Relaxed structures from a DFT study of the reaction HfCl4 → HfCl3* + Cl* (dissociative adsorption) on bare InP(110)

They can include metastable forms and reference structures, such as a clean host or a free molecule. Learned potentials proposed many of the starting structures, and made any amorphous part.

A slab (Cl4HfIn30P30), relaxed in r2SCAN+rVV10 with the first 24 atoms held:
65
Lattice="12.4857 0 0 0 11.7716 0 0 0 25" pbc="T T F"
P 2.082 1.655 6
P 6.243 1.657 6.001
P 10.404 1.655 6
P 2.081 7.543 6.002
P 6.243 7.545 6.001
P 10.405 7.543 6.002
In 0 0.414 6.651
In 4.163 0.413 6.651
In 8.323 0.413 6.651
In 0 6.3 6.651
In 4.162 6.301 6.651
In 8.323 6.301 6.651
In 2.083 2.927 8.23
In 6.243 2.928 8.231
In 10.403 2.927 8.23
In 2.08 8.813 8.234
In 6.243 8.815 8.232
In 10.406 8.813 8.234
P 0 4.403 8.308
P 4.162 4.407 8.311
P 8.323 4.407 8.311
P 0 10.293 8.313
P 4.161 10.292 8.313
P 8.325 10.292 8.313
In 8.338 0.01 10.385
P 2.073 1.504 10.385
P 6.237 1.485 10.38
P 10.412 1.508 10.397
In 0.001 5.889 10.393
In 4.163 5.898 10.404
In 8.331 5.923 10.372
P 2.08 7.389 10.39
P 6.239 7.403 10.389
P 10.417 7.397 10.383
In 4.142 11.77 10.402
In 12.484 11.762 10.402
In 6.27 3.03 12.421
P 8.349 4.456 12.433
P 8.324 10.25 12.437
In 2.081 2.939 12.522
In 10.403 2.953 12.538
P 0.003 4.419 12.483
P 4.157 4.43 12.497
P 4.144 10.267 12.474
P 12.479 10.253 12.472
In 10.399 8.75 12.58
In 2.077 8.759 12.579
In 6.224 8.774 12.579
In 8.519 0.325 14.09
In 0.006 0.393 14.095
In 4.022 0.336 14.177
In 12.469 6.293 14.186
In 4.182 6.226 14.305
In 8.264 6.19 14.291
P 6.283 1.475 14.506
P 2.032 1.698 14.769
P 10.453 1.685 14.797
P 2.075 7.52 14.815
P 10.37 7.506 14.808
P 6.234 7.581 14.799
Cl 7.906 4.225 16.099
Cl 4.433 4.494 16.619
Hf 6.033 2.723 16.768
Cl 4.436 1.044 17.328
Cl 7.318 2.207 18.633

A slab (Cl4HfIn30P30), relaxed in r2SCAN+rVV10 with the first 24 atoms held:
65
Lattice="12.4857 0 0 0 11.7716 0 0 0 25" pbc="T T F"
P 2.082 1.655 6
P 6.243 1.657 6.001
P 10.404 1.655 6
P 2.081 7.543 6.002
P 6.243 7.545 6.001
P 10.405 7.543 6.002
In 0 0.414 6.651
In 4.163 0.413 6.651
In 8.323 0.413 6.651
In 0 6.3 6.651
In 4.162 6.301 6.651
In 8.323 6.301 6.651
In 2.083 2.927 8.23
In 6.243 2.928 8.231
In 10.403 2.927 8.23
In 2.08 8.813 8.234
In 6.243 8.815 8.232
In 10.406 8.813 8.234
P 0 4.403 8.308
P 4.162 4.407 8.311
P 8.323 4.407 8.311
P 0 10.293 8.313
P 4.161 10.292 8.313
P 8.325 10.292 8.313
In 0 0.001 10.393
In 4.153 0.003 10.396
In 8.332 0.003 10.396
P 2.077 1.506 10.394
P 6.243 1.492 10.383
P 10.408 1.506 10.394
In 0 5.891 10.396
In 4.159 5.912 10.379
In 8.326 5.912 10.379
P 2.078 7.397 10.39
P 6.243 7.406 10.396
P 10.408 7.397 10.39
P 4.145 4.431 12.442
P 8.34 4.431 12.441
P 12.484 10.244 12.444
In 2.081 2.933 12.546
In 10.403 2.933 12.545
In 6.243 3.007 12.453
P 0 4.41 12.485
P 4.172 10.286 12.481
P 8.312 10.286 12.48
In 2.094 8.781 12.571
In 6.242 8.774 12.592
In 10.389 8.78 12.572
In 0 0.352 14.091
In 4.077 0.393 14.141
In 8.409 0.393 14.14
In 4.172 6.215 14.242
In 8.313 6.213 14.244
In 0 6.302 14.164
P 6.242 1.625 14.641
P 2.03 1.648 14.785
P 10.455 1.649 14.785
P 2.09 7.526 14.798
P 6.242 7.523 14.807
P 10.394 7.526 14.798
Cl 4.18 4.116 16.186
Cl 8.3 4.111 16.181
Hf 6.238 3.193 16.961
Cl 6.222 1.147 18.056
Cl 6.248 4.519 18.879

A slab (Cl4HfIn30P30), relaxed in r2SCAN+rVV10 with the first 24 atoms held:
65
Lattice="12.4857 0 0 0 11.7716 0 0 0 25" pbc="T T F"
P 2.082 1.655 6
P 6.243 1.657 6.001
P 10.404 1.655 6
P 2.081 7.543 6.002
P 6.243 7.545 6.001
P 10.405 7.543 6.002
In 0 0.414 6.651
In 4.163 0.413 6.651
In 8.323 0.413 6.651
In 0 6.3 6.651
In 4.162 6.301 6.651
In 8.323 6.301 6.651
In 2.083 2.927 8.23
In 6.243 2.928 8.231
In 10.403 2.927 8.23
In 2.08 8.813 8.234
In 6.243 8.815 8.232
In 10.406 8.813 8.234
P 0 4.403 8.308
P 4.162 4.407 8.311
P 8.323 4.407 8.311
P 0 10.293 8.313
P 4.161 10.292 8.313
P 8.325 10.292 8.313
In 4.162 0.049 10.367
In 12.462 0 10.4
P 2.051 1.496 10.373
P 6.273 1.496 10.373
P 10.403 1.533 10.412
In 4.162 5.905 10.369
In 8.325 5.887 10.406
In 12.482 5.884 10.403
P 2.076 7.389 10.39
P 6.246 7.391 10.389
P 10.405 7.388 10.397
In 8.346 11.77 10.401
P 4.161 4.243 12.308
P 4.162 10.363 12.431
P 0.016 4.434 12.515
P 8.306 4.435 12.517
In 2.122 8.873 12.493
In 6.2 8.869 12.497
P 8.325 10.286 12.49
P 12.482 10.288 12.49
In 2.042 2.851 12.561
In 6.281 2.85 12.562
In 10.403 2.956 12.586
In 10.404 8.803 12.553
In 4.164 5.975 14.039
In 0.003 0.411 14.167
In 8.318 0.41 14.166
In 0 6.301 14.225
In 8.32 6.302 14.228
In 4.16 0.307 14.296
P 2.216 7.484 14.634
P 6.106 7.486 14.642
P 6.243 1.649 14.805
P 2.078 1.65 14.804
P 10.403 1.656 14.795
P 10.404 7.582 14.834
Cl 4.152 10.227 16.292
Cl 4.151 5.324 16.612
Hf 4.144 7.826 16.786
Cl 2.368 7.9 18.274
Cl 5.915 7.898 18.283

A slab (Cl4HfIn30P30), relaxed in r2SCAN+rVV10 with the first 24 atoms held:
65
Lattice="12.4857 0 0 0 11.7716 0 0 0 25" pbc="T T F"
P 2.082 1.655 6
P 6.243 1.657 6.001
P 10.404 1.655 6
P 2.081 7.544 6.002
P 6.243 7.545 6.001
P 10.405 7.544 6.002
In 0 0.414 6.65
In 4.163 0.413 6.651
In 8.323 0.413 6.651
In 0 6.3 6.651
In 4.162 6.301 6.651
In 8.323 6.301 6.651
In 2.083 2.927 8.23
In 6.243 2.928 8.231
In 10.403 2.927 8.23
In 2.08 8.813 8.234
In 6.243 8.815 8.232
In 10.406 8.813 8.234
P 0 4.403 8.308
P 4.162 4.407 8.311
P 8.323 4.407 8.311
P 0 10.294 8.313
P 4.161 10.292 8.313
P 8.325 10.292 8.313
In 4.162 0.012 10.405
In 8.323 0.006 10.397
In 12.478 0.037 10.374
P 2.085 1.517 10.388
P 6.244 1.504 10.389
P 10.393 1.513 10.382
In 4.182 5.885 10.399
In 8.326 5.875 10.402
In 12.47 5.894 10.381
P 2.085 7.368 10.379
P 6.252 7.39 10.385
P 10.397 7.393 10.398
P 12.484 4.364 12.433
In 2.056 8.918 12.417
P 12.461 10.343 12.438
P 4.179 4.38 12.469
P 8.329 4.366 12.472
In 6.243 8.826 12.523
In 10.407 8.838 12.541
P 4.167 10.318 12.499
P 8.322 10.305 12.486
In 2.097 2.889 12.576
In 6.246 2.87 12.58
In 10.409 2.864 12.581
In 12.287 6.206 14.091
In 8.318 6.278 14.097
In 8.339 0.407 14.191
In 4.31 6.221 14.168
In 0.06 0.305 14.299
In 4.135 0.336 14.315
P 2.044 7.354 14.499
P 6.246 1.632 14.816
P 10.438 1.621 14.809
P 2.088 1.702 14.798
P 6.292 7.584 14.773
P 10.357 7.57 14.801
Cl 0.399 10.131 16.112
Cl 3.848 10.395 16.605
Hf 2.264 8.595 16.753
Cl 3.914 6.995 17.363
Cl 0.904 7.969 18.531

A slab (Cl4HfIn30P30), relaxed in r2SCAN+rVV10 with the first 24 atoms held:
65
Lattice="12.4857 0 0 0 11.7716 0 0 0 25" pbc="T T F"
P 2.082 1.655 6
P 6.243 1.657 6.001
P 10.404 1.655 6
P 2.081 7.543 6.002
P 6.243 7.545 6.001
P 10.405 7.543 6.002
In 0 0.414 6.651
In 4.163 0.413 6.651
In 8.323 0.413 6.651
In 0 6.3 6.651
In 4.162 6.301 6.651
In 8.323 6.301 6.651
In 2.083 2.927 8.23
In 6.243 2.928 8.231
In 10.403 2.927 8.23
In 2.08 8.813 8.234
In 6.243 8.815 8.232
In 10.406 8.813 8.234
P 0 4.403 8.308
P 4.162 4.407 8.311
P 8.323 4.407 8.311
P 0 10.293 8.313
P 4.161 10.292 8.313
P 8.325 10.292 8.313
In 4.17 0.025 10.388
In 12.482 0.03 10.382
P 2.083 1.519 10.397
P 6.254 1.51 10.389
P 10.394 1.509 10.384
In 4.19 5.883 10.409
In 8.315 5.881 10.403
In 12.471 5.884 10.387
P 2.086 7.358 10.364
P 6.248 7.395 10.388
P 10.398 7.384 10.393
In 8.321 11.768 10.402
P 0.012 4.36 12.445
In 2.093 8.909 12.382
P 12.467 10.305 12.446
P 4.176 4.421 12.472
P 8.315 4.393 12.484
In 10.396 8.822 12.531
P 4.187 10.319 12.47
P 8.302 10.27 12.473
In 2.133 2.903 12.588
In 6.224 2.9 12.567
In 10.389 2.897 12.556
In 6.219 8.768 12.566
In 8.312 0.395 14.135
In 12.294 6.205 14.097
In 8.286 6.28 14.147
In 0.009 0.379 14.179
In 4.153 0.382 14.226
In 4.364 5.94 14.497
P 2.086 7.347 14.465
P 6.25 1.643 14.803
P 10.399 1.633 14.777
P 2.07 1.657 14.803
P 6.26 7.57 14.81
P 10.359 7.559 14.8
Cl 0.117 10.2 16.4
Cl 3.993 4.631 16.452
Hf 2.006 8.819 16.459
Cl 3.932 10.143 16.46
Cl 1.903 7.477 18.303

A slab (Cl4HfIn30P30), relaxed in r2SCAN+rVV10 with the first 24 atoms held:
65
Lattice="12.4857 0 0 0 11.7716 0 0 0 25" pbc="T T F"
P 2.082 1.655 6
P 6.243 1.657 6.001
P 10.404 1.655 6
P 2.081 7.544 6.002
P 6.243 7.545 6.001
P 10.405 7.544 6.002
In 0 0.414 6.65
In 4.163 0.413 6.651
In 8.323 0.413 6.651
In 0 6.3 6.651
In 4.162 6.301 6.651
In 8.323 6.301 6.651
In 2.083 2.927 8.23
In 6.243 2.928 8.231
In 10.403 2.927 8.23
In 2.08 8.813 8.234
In 6.243 8.815 8.232
In 10.406 8.813 8.234
P 0 4.403 8.308
P 4.162 4.407 8.311
P 8.323 4.407 8.311
P 0 10.294 8.313
P 4.161 10.292 8.313
P 8.325 10.292 8.313
In 4.169 0.026 10.388
In 12.482 0.031 10.381
P 2.083 1.521 10.4
P 6.253 1.511 10.39
P 10.394 1.51 10.386
In 4.187 5.883 10.408
In 8.316 5.88 10.402
In 12.471 5.888 10.385
P 2.085 7.361 10.365
P 6.247 7.392 10.386
P 10.397 7.384 10.394
In 8.321 11.77 10.399
P 0.009 4.363 12.445
In 2.093 8.913 12.385
P 12.464 10.306 12.446
P 4.176 4.42 12.471
P 8.316 4.395 12.485
In 10.393 8.82 12.535
P 4.187 10.322 12.472
P 8.302 10.272 12.472
In 2.13 2.908 12.591
In 6.225 2.902 12.568
In 10.389 2.898 12.559
In 6.219 8.769 12.563
In 8.313 0.394 14.137
In 12.298 6.207 14.101
In 0.009 0.376 14.181
In 4.153 0.388 14.227
In 8.288 6.283 14.151
In 4.371 5.937 14.496
P 2.09 7.345 14.465
P 6.252 1.646 14.803
P 10.399 1.632 14.779
P 2.068 1.658 14.805
P 6.26 7.572 14.81
P 10.361 7.561 14.804
Cl 3.999 4.623 16.445
Cl 0.12 10.187 16.411
Hf 2.005 8.803 16.468
Cl 3.928 10.129 16.468
Cl 1.901 7.444 18.301
